Relaxed structures from a DFT study of the reaction Si-O + H2O → Si-OH + H-O of one molecule with one Si-O bond in amorphous La2Si2O7

They can include metastable forms, forms that only their symmetry keeps from distorting, and reference structures, such as a clean host or a free molecule. Many lattices were held, and may come from another functional. Learned potentials proposed many of the starting structures, and made any amorphous part.

A cell of the film with the gas or its products, at a minimum along the reaction's path (2 H, 20 La, 71 O and 20 Si atoms), relaxed in r2SCAN+rVV10:
113
Lattice="11.8146 0.2902 0.0813 0.3112 12.132 0.1225 0.0809 0.1179 11.0929" pbc="T T T"
O 6.448 7.945 0.177
O 3.878 8.425 0.232
O 7.157 2.504 0.359
Si 5.034 7.235 0.543
O 11.254 1.931 0.634
La 8.474 6.764 0.612
La 3.436 3.36 0.842
Si 3.484 9.91 0.893
O 10.717 11.3 0.929
O 1.071 3.696 1.006
O 9.16 9.172 1.08
O 4.856 10.694 1.264
La 0.622 5.931 1.526
O 7.778 11.859 1.473
O 7.192 4.968 1.584
Si 6.907 3.383 1.749
La 0.754 12.016 2.007
O 5.395 2.909 2.1
O 4.991 7.087 2.186
O 2.555 9.679 2.247
O 2.958 5.325 2.305
La 5.522 0.47 2.456
O 2.918 1.292 2.489
O 8.215 7.339 2.887
O 7.874 2.978 3.011
La 9.297 10.859 2.988
Si 4.058 6.137 3.139
O 1.107 7.503 3.147
O 10.148 0.706 3.155
O 10.74 5.678 3.2
O 11.86 10.256 3.229
Si 1.375 9.07 3.312
O 6.896 9.753 3.255
Si 2.732 0.572 3.936
O 5.07 5.088 3.938
Si 7.564 8.439 3.882
La 7.535 5.436 4.014
O 4.288 11.642 4.181
O 1.581 12.044 4.2
O 3.608 7.132 4.317
O 7.038 0.245 4.363
La 4.658 9.261 4.456
La 9.314 2.028 4.659
O 8.903 9.009 4.748
Si 10.813 5.619 4.806
O 6.537 7.641 4.812
O 2.092 9.251 4.78
O 2.782 1.56 5.261
O 4.969 2.897 5.258
O 0.423 4.807 5.325
O 9.441 4.829 5.311
Si 4.917 4.51 5.478
O 10.814 7.206 5.469
La 1.811 6.867 5.767
Si 6.644 0.341 5.928
Si 9.741 8.334 5.984
Si 4.092 1.887 6.165
O 6.326 4.848 6.231
O 3.584 4.953 6.262
La 1.046 10.747 6.329
O 10.571 0.397 6.379
O 5.115 0.655 6.398
O 7.817 1.266 6.566
O 10.6 2.963 6.806
O 4.847 9.324 6.816
O 7.045 10.962 6.802
O 8.72 7.488 6.93
O 10.435 9.494 6.853
La 1.284 3.5 7.201
O 1.325 8.504 7.433
Si 10.951 1.552 7.515
O 3.518 2.387 7.574
La 8.494 4.099 7.726
Si 5.977 10.023 7.705
O 0.705 1.21 7.811
O 2.727 11.092 7.781
O 1.224 5.715 7.942
La 9.26 11.428 7.923
O 10.336 5.45 8.424
Si 7.98 7.606 8.393
O 7.045 8.956 8.36
O 3.49 6.838 8.491
La 5.12 5.139 8.605
O 9.943 1.245 8.747
O 7.266 6.194 8.673
La 11.368 7.673 8.825
La 3.063 9.13 8.867
O 11.874 11.108 8.862
O 6.523 3.237 8.957
O 5.351 10.729 9.03
La 3.192 0.531 9.144
H 0.483 11.639 9.086
Si 2.294 5.938 9.186
O 9.061 7.936 9.541
O 2.912 4.488 9.559
H 11.893 10.418 9.608
O 7.163 0.707 9.685
O 11.908 3.799 9.766
Si 10.528 4.724 9.868
O 9.259 3.753 10.031
Si 6.382 2.07 10.073
O 9.254 10.833 10.111
O 1.493 6.803 10.287
O 4.856 1.823 10.557
O 11.466 9.273 10.564
O 1.966 1.817 10.688
O 2.702 10.783 10.848
O 4.858 5.958 10.903
La 9.226 1.268 11.014
Si 0.661 2.707 11.019
O 10.687 5.89 10.999
La 6.988 10.432 10.994
Si 10.252 10.108 11.198

A cell of the film with the gas or its products, at a minimum along the reaction's path (2 H, 20 La, 71 O and 20 Si atoms), relaxed in r2SCAN+rVV10:
113
Lattice="11.8146 0.2902 0.0813 0.3112 12.132 0.1225 0.0809 0.1179 11.0929" pbc="T T T"
O 6.502 7.986 0.15
O 3.936 8.479 0.199
O 7.168 2.587 0.289
O 11.206 8.555 0.29
Si 5.089 7.282 0.509
La 8.58 6.914 0.596
O 11.22 2.003 0.659
La 3.431 3.394 0.823
O 10.833 11.266 0.825
O 9.038 9.34 0.938
Si 3.488 9.944 0.874
O 1.065 3.747 0.97
O 4.819 10.773 1.272
O 7.262 5.041 1.536
La 0.562 5.95 1.508
O 7.783 11.963 1.484
Si 6.94 3.456 1.686
O 5.421 2.996 2.045
La 0.76 12.075 1.99
O 5.03 7.116 2.149
O 2.563 9.657 2.218
O 2.961 5.381 2.254
La 5.553 0.561 2.474
O 2.932 1.36 2.5
O 8.261 7.427 2.869
La 9.343 10.833 2.866
O 7.886 3.019 2.961
O 10.149 0.701 3.115
Si 4.074 6.175 3.088
O 1.088 7.51 3.142
O 10.699 5.705 3.161
O 6.9 9.817 3.219
O 11.881 10.289 3.228
Si 1.379 9.077 3.281
Si 2.749 0.624 3.938
O 5.08 5.122 3.894
La 7.547 5.49 3.946
Si 7.568 8.508 3.858
O 4.307 11.697 4.185
O 1.605 12.078 4.194
O 3.628 7.173 4.264
O 7.04 0.35 4.392
La 4.661 9.313 4.394
La 9.273 1.998 4.63
O 8.901 9.086 4.726
O 2.115 9.264 4.74
Si 10.793 5.633 4.767
O 6.539 7.696 4.769
O 2.806 1.613 5.264
O 5.003 2.945 5.26
O 0.405 4.818 5.271
O 9.433 4.83 5.277
Si 4.924 4.565 5.441
O 10.788 7.217 5.422
La 1.84 6.872 5.709
Si 9.743 8.369 5.931
Si 6.655 0.398 5.962
Si 4.11 1.955 6.174
O 6.323 4.934 6.198
O 3.568 4.988 6.196
La 1.017 10.705 6.247
O 10.612 0.348 6.395
O 5.125 0.719 6.433
O 7.854 1.282 6.61
O 4.817 9.404 6.767
O 10.487 9.506 6.785
O 7.039 11.004 6.794
O 10.527 2.905 6.854
O 8.71 7.553 6.89
La 1.266 3.53 7.147
O 1.335 8.506 7.359
Si 11.006 1.506 7.528
O 3.518 2.46 7.575
La 8.478 4.151 7.642
O 0.782 1.289 7.716
Si 5.953 10.075 7.678
O 1.212 5.755 7.919
O 2.509 11.074 7.877
La 9.273 11.375 7.933
O 7.009 8.992 8.33
O 10.35 5.492 8.371
O 3.501 6.863 8.402
Si 7.987 7.673 8.363
La 5.139 5.184 8.602
O 7.303 6.257 8.676
La 11.384 7.73 8.724
O 10.153 1.026 8.816
La 3.11 9.14 8.832
O 6.513 3.285 8.889
O 5.288 10.765 8.991
La 3.086 0.578 9.114
Si 2.296 6.015 9.139
O 9.115 8.065 9.46
O 11.405 10.239 9.526
O 2.894 4.587 9.595
O 7.153 0.767 9.654
O 11.926 3.797 9.717
H 12.108 10.891 9.683
Si 10.525 4.7 9.784
O 9.293 3.667 9.854
Si 6.372 2.132 10.023
O 9.15 10.924 10.123
O 1.514 6.99 10.187
O 4.837 1.9 10.5
O 1.934 1.82 10.72
O 2.652 10.772 10.84
O 4.892 6.02 10.853
La 9.222 1.274 10.978
Si 0.638 2.743 11.009
O 10.652 5.806 10.967
H 0.401 8.482 11.027
Si 10.328 10.121 11.033
La 6.979 10.505 11.014

A cell of the film after the reaction (2 H, 20 La, 71 O and 20 Si atoms), relaxed in r2SCAN+rVV10:
113
Lattice="11.8146 0.2902 0.0813 0.3112 12.132 0.1225 0.0809 0.1179 11.0929" pbc="T T T"
O 6.497 7.983 0.132
O 3.926 8.473 0.202
O 7.187 2.575 0.282
O 11.137 8.48 0.313
Si 5.087 7.277 0.498
O 11.254 1.962 0.623
La 8.589 6.921 0.596
La 3.445 3.403 0.798
O 9.007 9.349 0.932
Si 3.513 9.941 0.891
O 10.813 11.241 0.856
O 1.072 3.722 0.964
O 4.862 10.728 1.31
O 7.276 5.041 1.516
La 0.551 5.916 1.524
O 7.786 11.959 1.462
Si 6.95 3.458 1.67
O 5.428 3.005 2.024
La 0.766 12.042 1.975
O 5.038 7.111 2.137
O 2.565 9.659 2.222
O 2.968 5.371 2.251
La 5.543 0.559 2.443
O 2.943 1.349 2.47
O 8.269 7.44 2.873
La 9.337 10.827 2.863
O 7.889 3.028 2.953
O 10.136 0.7 3.107
Si 4.081 6.174 3.079
O 1.093 7.5 3.132
O 10.691 5.708 3.184
O 6.912 9.827 3.24
O 11.885 10.279 3.241
Si 1.384 9.065 3.282
Si 2.752 0.634 3.919
O 5.095 5.131 3.888
La 7.568 5.489 3.931
Si 7.573 8.51 3.869
O 3.628 7.179 4.247
O 4.309 11.71 4.187
O 1.61 12.083 4.177
O 6.987 0.383 4.383
La 4.665 9.318 4.393
La 9.24 1.98 4.624
O 8.905 9.086 4.74
O 2.117 9.259 4.742
Si 10.794 5.639 4.79
O 6.54 7.694 4.771
O 2.792 1.647 5.226
O 4.993 2.964 5.266
O 0.406 4.82 5.289
O 9.435 4.838 5.296
Si 4.952 4.585 5.439
O 10.797 7.225 5.448
La 1.861 6.881 5.726
Si 9.735 8.367 5.948
Si 6.594 0.404 5.951
Si 4.074 1.984 6.164
O 6.366 4.927 6.175
O 3.625 5.043 6.223
La 1.021 10.732 6.22
O 10.552 0.325 6.35
O 5.077 0.742 6.451
O 7.807 1.258 6.614
O 4.774 9.367 6.774
O 10.45 9.504 6.828
O 6.964 10.997 6.755
O 10.458 2.871 6.874
O 8.702 7.531 6.891
La 1.222 3.525 7.173
O 1.296 8.517 7.345
Si 10.981 1.464 7.491
O 0.764 1.258 7.608
O 3.472 2.488 7.561
La 8.452 4.166 7.631
Si 5.908 10.054 7.67
O 1.201 5.764 7.924
O 2.514 11.086 7.854
La 9.188 11.377 7.897
O 7.016 9.009 8.308
O 10.339 5.479 8.384
O 3.47 6.894 8.437
Si 7.966 7.67 8.357
La 5.112 5.207 8.583
O 7.267 6.261 8.663
La 11.356 7.729 8.707
O 10.23 0.905 8.815
O 6.483 3.296 8.894
La 3.001 9.163 8.879
O 5.273 10.756 8.99
La 3.135 0.567 9.095
Si 2.272 6.024 9.155
O 9.091 8.042 9.46
H 11.767 11.092 9.496
O 7.192 0.776 9.617
O 2.879 4.597 9.601
O 11.926 3.781 9.702
O 11.526 10.164 9.659
O 9.3 3.603 9.82
Si 10.511 4.664 9.785
Si 6.39 2.126 10.016
O 9.197 10.899 10.09
O 1.472 6.984 10.204
O 4.869 1.848 10.511
O 1.968 1.838 10.662
O 4.884 6.011 10.85
O 2.71 10.82 10.868
La 9.238 1.249 10.966
Si 0.66 2.725 10.987
O 10.622 5.738 10.997
H 0.334 8.371 11.041
Si 10.339 10.092 11.044
La 6.998 10.493 11.001

A cell of the film with the gas or its products, at a minimum along the reaction's path (2 H, 20 La, 71 O and 20 Si atoms), relaxed in r2SCAN+rVV10:
113
Lattice="11.6534 -0.298 -0.0912 -0.302 11.5676 0.1782 -0.0929 0.1776 11.7196" pbc="T T T"
O 10.677 2.722 0.055
O 1.047 4.79 0.152
O 1.224 7.402 0.166
Si 3.08 10.887 0.167
O 4.853 3.441 0.275
O 1.476 2.246 0.57
La 9.225 8.629 0.706
La 8.309 2.033 0.762
Si 0.428 3.43 0.857
O 10.78 6.022 1.198
O 5.567 7.778 1.213
O 9.892 11.013 1.223
La 3.187 7.404 1.537
O 3.673 11.121 1.648
Si 5.427 2.948 1.696
O 6.182 1.525 1.751
O 7.826 6.556 1.754
O 6.61 4.047 1.984
Si 6.745 7.677 2.324
O 7.578 9.079 2.413
O 0.224 3.835 2.451
Si 10.014 -0.067 2.59
O 3.742 5.511 2.552
O 8.485 0.401 2.824
O 10.998 1.242 2.772
O 9.168 3.155 2.817
Si 10.961 6.5 2.756
O 10.326 8.005 2.809
O 4.368 2.951 2.951
Si 3.106 10.75 3.116
Si 10.672 2.793 3.222
O 2.976 9.128 3.246
O 1.581 11.333 3.246
O 0.872 6.959 3.326
Si 4.015 4.42 3.686
La 7.833 4.998 3.716
O 10.268 5.491 3.802
O 6.403 7.132 3.804
O 10.228 10.451 3.866
La 6.475 0.801 4.078
H 5.023 9.137 4.211
La 0.561 9.396 4.155
O 3.987 11.428 4.274
La 1.803 1.638 4.485
O 2.657 4.006 4.523
La 8.511 9.033 4.647
O 5.186 4.767 4.745
O 11.157 2.845 4.774
O 5.75 9.34 4.832
La 0.787 5.242 5.153
H 5.387 10.009 5.477
O 7.156 2.518 5.582
O 8.212 6.844 5.731
O 10.582 8.484 5.745
O 7.992 11.176 5.754
O 3.382 1.694 6.016
O 0.974 10.96 6.014
O 8.728 4.397 6.125
La 5.721 6.975 6.225
O 3.387 6.212 6.408
O 1.226 7.646 6.361
O 5.613 11.238 6.518
La 9.598 1.49 6.601
O 10.717 6.042 6.609
Si 9.065 5.889 6.713
O 3.601 8.829 6.699
Si 7.397 3.577 6.808
Si 11.335 7.565 6.803
O 0.589 1.532 6.918
La 4.001 3.74 6.883
Si 7.056 10.754 7.039
O 6.266 4.664 7.135
Si 2.739 7.538 7.054
La 3.38 11.211 7.14
O 1.558 3.955 7.154
O 7.231 9.172 7.345
Si 0.226 11.431 7.403
O 10.313 10.958 7.624
Si 0.677 2.864 7.935
O 10.786 3.024 7.947
O 8.102 2.842 8.043
O 7.929 0.118 8.088
O 8.725 6.133 8.255
O 11.269 8.098 8.282
O 1.255 11.011 8.588
O 4.462 1.989 8.738
O 5.169 7.16 8.667
O 2.558 7.334 8.706
La 9.001 8.549 9
O 3.665 4.887 9.116
O 4.765 10.897 9.172
O 1.14 2.352 9.394
Si 3.869 6.46 9.375
La 9.542 4.18 9.626
Si 7.925 0.255 9.736
Si 5.062 0.809 9.651
La 1.046 9.139 10.123
O 6.572 1.055 10.261
O 9.16 1.132 10.269
O 10.848 6.085 10.317
La 5.563 8.906 10.418
O 7.597 10.299 10.464
La 2.995 3.168 10.619
O 10.521 9.499 10.637
O 7.655 7.666 10.752
La 11.443 0.503 10.936
O 3.973 0.765 10.901
O 4.073 6.781 10.952
O 7.885 4.05 11.146
O 3.425 9.587 11.362
La 6.441 5.672 11.696
Si 0.065 6.369 11.735
O 1.389 11.084 11.684

A cell of the film with the gas or its products, at a minimum along the reaction's path (2 H, 20 La, 71 O and 20 Si atoms), relaxed in r2SCAN+rVV10:
113
Lattice="11.6534 -0.298 -0.0912 -0.302 11.5676 0.1782 -0.0929 0.1776 11.7196" pbc="T T T"
O 10.587 2.931 -0.011
Si 3.103 10.882 0.142
O 0.947 4.961 0.238
O 1.134 7.577 0.317
La 8.279 2.226 0.632
O 1.343 2.394 0.606
La 9.213 8.633 0.655
Si 0.298 3.585 0.88
O 5.546 7.781 0.936
O 10.629 6.186 1.208
O 9.93 10.955 1.236
Si 5.408 2.897 1.536
La 3.187 7.318 1.514
O 3.787 10.991 1.603
O 7.732 6.543 1.688
O 6.427 4.149 1.837
O 6.288 1.58 1.859
Si 6.641 7.684 2.148
O 7.483 9.056 2.338
O 10.84 1.407 2.521
O 4.069 2.884 2.48
O 0.005 3.998 2.469
Si 10.084 -0.041 2.567
O 3.565 5.46 2.588
O 8.937 3.172 2.828
Si 10.787 6.576 2.803
O 10.245 8.121 2.858
O 8.55 0.131 3.034
O 2.883 9.025 3.146
Si 3.323 10.595 3.107
Si 10.466 2.867 3.189
O 0.699 6.955 3.389
O 1.924 11.372 3.443
Si 3.861 4.19 3.504
O 6.022 7.125 3.539
La 7.522 5.024 3.687
O 10.053 5.542 3.789
O 10.541 10.671 3.888
La 6.578 0.816 4.143
La 0.664 9.408 4.128
O 4.461 10.925 4.187
H 5.93 8.171 4.311
O 2.521 3.861 4.408
O 5.146 4.229 4.486
La 8.628 9.209 4.501
La 1.591 1.578 4.557
O 10.96 2.793 4.738
H 5.333 9.65 4.848
La 0.662 5.182 5.034
O 6.041 8.977 5.059
O 8.147 7.029 5.578
O 7.331 2.485 5.68
O 10.665 8.506 5.701
O 3.395 1.582 5.829
O 8.041 11.005 5.976
O 8.682 4.56 6.058
O 0.989 10.898 6.124
O 1.314 7.547 6.357
O 3.63 6.236 6.498
Si 9.028 6.075 6.553
O 10.695 6.102 6.572
O 5.64 11.434 6.57
La 9.563 1.477 6.732
La 4.006 3.688 6.759
Si 7.454 3.668 6.798
La 5.896 7.175 6.822
Si -0.236 7.884 6.852
O 0.546 1.508 6.97
O 1.54 3.914 7.014
O 6.238 4.704 6.995
O 3.656 8.803 6.982
Si 2.798 7.463 7.125
Si 6.953 10.779 7.184
La 3.437 11.211 7.161
Si 0.251 11.405 7.5
O 6.925 9.267 7.812
O 10.343 10.912 7.762
Si 0.702 2.89 7.93
O 10.817 3.073 7.974
O 8.155 3.044 8.092
O 8.601 6.393 8.076
O 7.931 0.188 8.179
O -0.278 8.448 8.321
O 4.456 2.022 8.685
O 1.299 11.079 8.692
O 2.529 7.207 8.766
O 3.607 4.762 8.986
La 9.132 8.762 8.959
O 5.163 6.993 9.128
O 4.85 11.003 9.195
O 1.212 2.436 9.388
La 9.614 4.417 9.54
Si 3.725 6.275 9.514
Si 5.064 0.918 9.673
Si 7.927 0.345 9.818
La 1.088 9.157 10.145
O 6.579 1.172 10.311
O 9.186 1.208 10.312
O 10.863 6.326 10.334
La 5.661 9.066 10.373
O 10.56 9.598 10.619
O 7.627 10.413 10.597
La 2.968 3.301 10.726
O 7.742 7.762 10.672
O 3.951 0.802 10.9
La 11.477 0.551 10.969
O 7.949 4.216 11.032
O 3.672 6.255 11.123
O 3.401 9.605 11.219
La 6.393 5.732 11.514
O 5.024 3.362 11.691
Si -0.007 6.546 11.811
O 1.402 11.125 11.77

A cell of the film with the gas or its products, at a minimum along the reaction's path (2 H, 20 La, 71 O and 20 Si atoms), relaxed in r2SCAN+rVV10:
113
Lattice="11.6534 -0.298 -0.0912 -0.302 11.5676 0.1782 -0.0929 0.1776 11.7196" pbc="T T T"
Si 3.084 10.819 0.225
O 1.252 7.423 0.336
La 8.348 2.038 0.437
O 1.387 2.324 0.522
La 9.116 8.641 0.689
Si 0.278 3.46 0.752
O 5.579 7.744 1.147
O 9.942 11.047 1.122
O 10.648 6.166 1.161
Si 5.458 2.895 1.473
La 3.263 7.302 1.593
O 6.372 1.576 1.715
O 3.765 10.996 1.675
O 7.767 6.557 1.847
O 6.409 4.149 1.918
O -0.069 4.005 2.28
O 4.104 2.795 2.382
Si 6.642 7.659 2.393
Si 10.235 -0.041 2.49
O 7.484 9.047 2.503
O 10.994 1.394 2.557
O 3.562 5.367 2.603
O 8.93 3.021 2.832
Si 10.831 6.573 2.752
O 10.297 8.117 2.806
O 8.7 0.095 2.975
Si 10.506 2.867 3.134
Si 3.509 10.587 3.221
O 0.756 6.959 3.319
O 3.09 9.007 3.266
Si 3.852 4.044 3.461
La 7.618 5.008 3.714
O 10.117 5.515 3.732
O 2.151 11.322 3.746
O 6.109 7.055 3.796
O 10.725 10.635 3.758
La 6.885 1.047 3.969
La 0.793 9.355 4.147
O 4.806 10.987 4.099
O 2.496 3.693 4.338
O 5.1 4.026 4.494
La 8.747 9.253 4.521
La 1.463 1.51 4.685
O 11.064 2.891 4.657
H 5.79 9.7 4.752
La 0.738 5.177 4.988
O 6.403 9.359 5.448
O 8.269 7.049 5.619
O 10.725 8.498 5.635
H 5.043 11.121 5.611
O 7.359 2.483 5.779
O 8.006 11.179 5.907
O 3.248 1.503 6.052
O 8.717 4.553 6.082
O 1.321 7.579 6.291
O 0.901 10.829 6.291
O 3.538 6.219 6.381
La 5.839 7.212 6.41
O 10.763 6.091 6.544
O 5.427 11.388 6.516
Si 9.1 6.057 6.577
La 3.992 3.655 6.739
Si 7.445 3.735 6.826
Si -0.211 7.89 6.818
O 3.607 8.86 6.847
O 1.497 3.792 6.926
O 6.217 4.759 6.878
Si 6.83 10.529 6.889
O 0.302 1.433 7.043
La 9.353 1.403 7.086
Si 2.803 7.489 7.05
La 3.174 11.23 7.458
Si 0.049 11.327 7.591
O 6.968 9.147 7.783
O 10.148 10.757 7.804
Si 0.632 2.859 7.909
O 7.587 0.037 8.05
O 10.794 3.13 8.05
O 8.735 6.322 8.123
O 8.051 3.175 8.2
O -0.265 8.479 8.275
O 2.556 7.234 8.693
O 4.426 1.929 8.76
O 5.174 7.025 8.798
O 1.025 11.116 8.881
O 3.594 4.775 8.999
La 9.08 8.636 8.982
O 1.248 2.394 9.321
O 4.754 10.902 9.27
Si 3.819 6.32 9.389
La 9.636 4.503 9.565
Si 7.824 0.148 9.664
Si 5.046 0.821 9.744
O 9.169 1.005 9.933
La 1.027 9.027 10.208
O 6.581 1.048 10.328
O 10.911 6.461 10.304
La 5.567 8.869 10.329
O 7.56 10.265 10.544
La 2.998 3.207 10.671
O 10.532 9.496 10.67
La 11.518 0.431 10.786
O 7.708 7.63 10.751
O 3.932 0.746 10.971
O 3.948 6.534 10.993
O 8.041 4.175 11.131
O 3.401 9.547 11.314
O 10.51 2.853 11.578
O 5.079 3.423 11.642
O 0.744 5.017 11.743
La 6.46 5.716 11.654
Si 0.015 6.5 11.78
O 1.381 11.033 11.838

A cell of the film after the reaction (2 H, 20 La, 71 O and 20 Si atoms), relaxed in r2SCAN+rVV10:
113
Lattice="11.6534 -0.298 -0.0912 -0.302 11.5676 0.1782 -0.0929 0.1776 11.7196" pbc="T T T"
O 10.629 2.704 -0.025
O 4.928 3.347 0.138
O 1.167 7.43 0.176
Si 3.094 10.84 0.164
O 1.439 2.311 0.529
La 8.325 2.015 0.638
La 9.135 8.662 0.677
Si 0.354 3.466 0.795
O 10.667 6.086 1.159
O 5.513 7.771 1.186
O 9.876 11.064 1.17
La 3.168 7.313 1.479
Si 5.42 2.878 1.594
O 3.743 11.038 1.631
O 6.237 1.484 1.684
O 7.718 6.575 1.852
O 6.537 4.021 1.958
O 0.097 3.921 2.372
O 3.716 5.383 2.442
Si 6.632 7.732 2.362
O 7.493 9.124 2.391
Si 10.077 -0.035 2.545
O 10.996 1.315 2.688
Si 10.86 6.525 2.73
O 4.283 2.808 2.775
O 9.055 3.127 2.801
O 10.276 8.053 2.783
O 8.54 0.331 2.876
O 2.886 9.014 3.124
Si 3.331 10.58 3.132
Si 10.585 2.844 3.176
O 0.778 6.94 3.294
O 1.944 11.352 3.521
Si 3.969 4.265 3.556
La 7.685 5.005 3.716
O 10.152 5.513 3.762
O 10.389 10.514 3.798
O 6.255 7.276 3.866
La 6.591 0.868 3.97
La 0.631 9.39 4.097
O 4.5 10.912 4.195
O 2.603 3.927 4.416
La 1.637 1.646 4.535
La 8.592 9.053 4.527
O 5.181 4.517 4.593
O 11.1 2.882 4.718
H 5.492 9.877 5.014
La 0.738 5.225 5.06
O 6.208 9.513 5.609
O 7.187 2.464 5.661
O 8.214 6.943 5.729
O 10.637 8.482 5.669
O 3.426 1.563 5.849
O 8.134 11.029 5.88
O 8.692 4.451 6.089
O 0.939 10.873 6.084
La 5.763 7.158 6.339
O 1.252 7.577 6.295
O 3.443 6.158 6.374
O 6.018 0.1 6.478
O 10.712 6.058 6.573
Si 9.057 5.938 6.668
Si 11.371 7.569 6.742
O 3.603 8.757 6.715
La 9.512 1.365 6.794
Si 7.405 3.617 6.807
La 4.012 3.708 6.763
O 0.519 1.478 6.91
Si 6.964 10.515 6.94
H 6.21 0.928 6.955
O 1.553 3.865 7.02
Si 2.741 7.447 7.026
O 6.233 4.679 7.051
La 3.341 11.112 7.053
Si 0.237 11.385 7.476
O 7.062 9.121 7.811
O 10.362 10.899 7.841
Si 0.657 2.849 7.884
O 10.784 3.049 7.937
O 7.882 0 8.067
O 8.075 2.909 8.08
O 8.716 6.155 8.216
O 11.348 8.132 8.211
O 4.475 1.921 8.65
O 1.349 11.045 8.616
O 5.142 7.077 8.703
O 2.531 7.246 8.674
O 3.623 4.804 9.044
La 9.075 8.527 9.027
O 4.71 10.844 9.095
O 1.149 2.34 9.332
Si 3.827 6.366 9.364
Si 5.033 0.748 9.6
La 9.547 4.256 9.593
Si 7.908 0.171 9.698
La 1.077 9.13 10.122
O 6.548 0.976 10.213
O 9.152 1.084 10.168
O 10.761 6.248 10.283
La 5.588 8.874 10.308
La 2.992 3.12 10.578
O 7.611 10.264 10.551
O 10.554 9.505 10.66
O 7.65 7.622 10.774
La 11.442 0.47 10.857
O 3.961 0.72 10.865
O 4.008 6.659 10.946
O 7.906 4.073 11.133
O 3.408 9.553 11.296
La 6.42 5.68 11.715
Si -0.033 6.445 11.71
O 1.394 11.079 11.738
O 0.813 5.018 11.784

A cell of the film with the gas or its products, at a minimum along the reaction's path (2 H, 20 La, 71 O and 20 Si atoms), relaxed in r2SCAN+rVV10:
113
Lattice="11.8146 0.2902 0.0813 0.3112 12.132 0.1225 0.0809 0.1179 11.0929" pbc="T T T"
O 6.501 8.124 0.193
O 3.918 8.508 0.205
O 7.173 2.435 0.289
La 8.451 6.764 0.407
Si 5.11 7.35 0.515
O 11.226 1.948 0.75
O 10.944 11.235 0.74
La 3.457 3.274 0.875
O 9.834 8.87 0.888
O 1.076 3.676 1.029
Si 3.574 9.93 1.006
O 4.948 10.689 1.355
O 7.9 11.76 1.426
O 7.291 4.908 1.494
La 0.534 5.849 1.568
Si 6.974 3.332 1.665
La 0.91 11.978 1.885
O 5.467 2.885 2.069
O 5.029 7.153 2.151
O 3.038 5.309 2.253
O 2.777 9.504 2.386
La 5.704 0.462 2.497
O 2.96 1.288 2.487
O 8.224 7.379 2.694
La 9.57 10.571 2.75
O 7.967 2.888 2.899
O 10.16 0.473 3.118
Si 4.134 6.133 3.087
O 12.015 10.166 3.084
O 1.143 7.392 3.167
O 10.641 5.662 3.263
Si 1.47 8.948 3.321
O 6.964 9.774 3.262
Si 7.612 8.407 3.775
Si 2.799 0.534 3.917
O 5.191 5.109 3.873
La 7.72 5.367 3.862
O 1.685 11.918 4.134
O 4.4 11.663 4.172
O 3.675 7.118 4.274
La 4.698 9.284 4.266
O 7.042 0.415 4.468
La 9.303 1.819 4.586
O 8.976 8.905 4.644
O 6.613 7.556 4.687
O 2.119 9.151 4.812
Si 10.814 5.542 4.863
O 4.898 2.9 5.194
O 2.774 1.476 5.273
O 9.481 4.683 5.342
O 0.455 4.752 5.306
Si 5.037 4.509 5.412
O 10.761 7.087 5.593
La 1.988 6.791 5.847
Si 6.649 0.462 6.035
Si 9.672 8.254 5.964
O 6.521 4.706 6.073
H 6.092 7.124 6.138
Si 4.045 1.941 6.174
O 3.747 5.001 6.245
La 1.142 10.652 6.302
O 5.121 0.769 6.511
O 10.924 12.308 6.51
O 4.861 9.533 6.628
O 7.868 1.333 6.673
O 10.355 9.404 6.845
O 7.043 11.063 6.843
O 10.56 2.738 6.863
O 8.54 7.481 6.853
O 5.552 7.08 6.973
H 5.08 7.947 6.981
La 1.139 3.416 7.179
O 1.185 8.404 7.363
Si 11.022 1.327 7.519
O 3.403 2.429 7.559
La 8.425 3.934 7.622
O 0.803 1.095 7.673
Si 5.895 10.142 7.68
La 9.233 11.277 7.919
O 1.248 5.592 7.99
O 2.487 10.879 8.076
O 10.349 5.267 8.332
Si 7.871 7.643 8.353
O 6.953 9.035 8.355
La 5.125 5.29 8.61
O 3.337 6.934 8.642
La 11.252 7.523 8.633
O 10.192 0.856 8.823
O 6.427 3.232 8.922
O 7.356 6.199 8.854
O 5.297 10.883 8.985
La 3.079 0.508 9.105
Si 2.239 5.893 9.282
La 2.341 9.04 9.341
O 9.057 8.044 9.388
O 7.219 0.703 9.601
O 2.961 4.53 9.748
O 11.919 3.688 9.771
Si 10.493 4.556 9.79
O 9.281 3.508 9.882
O 11.676 9.537 9.923
Si 6.372 2.034 10.01
O 9.256 10.756 10.135
O 1.323 6.753 10.325
O 4.872 1.686 10.534
O 1.922 1.729 10.776
La 6.915 10.573 10.841
O 10.582 5.719 10.932
O 5.015 6.089 10.852
Si 10.533 10.068 10.927
La 9.273 1.174 10.997
Si 0.642 2.67 11.075
O 2.636 10.869 11.158
